Relaxed crystal structures

PtSe2Br6 (P-1), relaxed in rev-vdW-DF2:
{"group": "P-1", "cell": {"a": 4.826, "b": 6.802, "c": 8.924, "alpha": 105.64, "beta": 96.87, "gamma": 96.55}, "sites": [["Pt", "1a", 0, 0, 0], ["Se", "2i", 0.3303, 0.2463, 0.2082], ["Br", "2i", 0.076, 0.5338, 0.2192], ["Br", "2i", 0.2663, 0.1913, 0.4539], ["Br", "2i", 0.3222, 0.1291, 0.8422]]}

K2PtBr4 (P4/mmm), relaxed in rev-vdW-DF2:
{"group": "P4/mmm", "cell": {"a": 7.342, "c": 4.279}, "sites": [["Pt", "1a", 0, 0, 0], ["K", "2e", 0, 0.5, 0.5], ["Br", "4j", 0.2374, 0.2374, 0]]}

K2PtSe2 (Immm), relaxed in rev-vdW-DF2:
{"group": "Immm", "cell": {"a": 3.785, "b": 7.311, "c": 9.662}, "sites": [["Pt", "2a", 0, 0, 0], ["Se", "4h", 0, 0.2755, 0.5], ["K", "4j", 0.5, 0, 0.2992]]}

Na2PtSe2 (Cmc21), relaxed in rev-vdW-DF2:
{"group": "Cmc2_1", "cell": {"a": 3.729, "b": 10.719, "c": 11.289}, "sites": [["Pt", "4a", 0, 0.1382, 0], ["Se", "4a", 0, 0.7223, 0.1235], ["Se", "4a", 0, 0.5536, 0.8767], ["Na", "4a", 0, 0.4379, 0.1158], ["Na", "4a", 0, 0.1721, 0.3469]]}

PtBr2 (C2/m), relaxed in rev-vdW-DF2:
{"group": "C2/m", "cell": {"a": 12.013, "b": 3.632, "c": 3.846, "beta": 103.71}, "sites": [["Pt", "2a", 0, 0, 0], ["Br", "4i", 0.6401, 0, 0.1682]]}

PtBr2 (C2/m), relaxed in rev-vdW-DF2:
{"group": "C2/m", "cell": {"a": 7.31, "b": 3.617, "c": 6.743, "beta": 112.21}, "sites": [["Pt", "2a", 0, 0, 0], ["Br", "4i", 0.5807, 0, 0.266]]}

Pt3BrCl5 (C2), relaxed in rev-vdW-DF2:
{"group": "C2", "cell": {"a": 5.01, "b": 11.284, "c": 7.865, "beta": 106.2}, "sites": [["Pt", "2b", 0, 0.5, 0.5], ["Pt", "4c", 0.8334, 0.0024, 0.1705], ["Br", "2a", 0, 0.1513, 0], ["Cl", "2a", 0, 0.8682, 0], ["Cl", "4c", 0.6702, 0.1383, 0.3386], ["Cl", "4c", 0.6697, 0.8622, 0.3366]]}

PtSe2 (P-3m1), relaxed in rev-vdW-DF2:
{"group": "P-3m1", "cell": {"a": 3.784, "c": 4.98}, "sites": [["Pt", "1a", 0, 0, 0], ["Se", "2d", "1/3", "2/3", 0.2597]]}

PdSe2 (P-3m1), relaxed in rev-vdW-DF2:
{"group": "P-3m1", "cell": {"a": 3.783, "c": 4.822}, "sites": [["Pd", "1a", 0, 0, 0], ["Se", "2d", "1/3", "2/3", 0.2698]]}
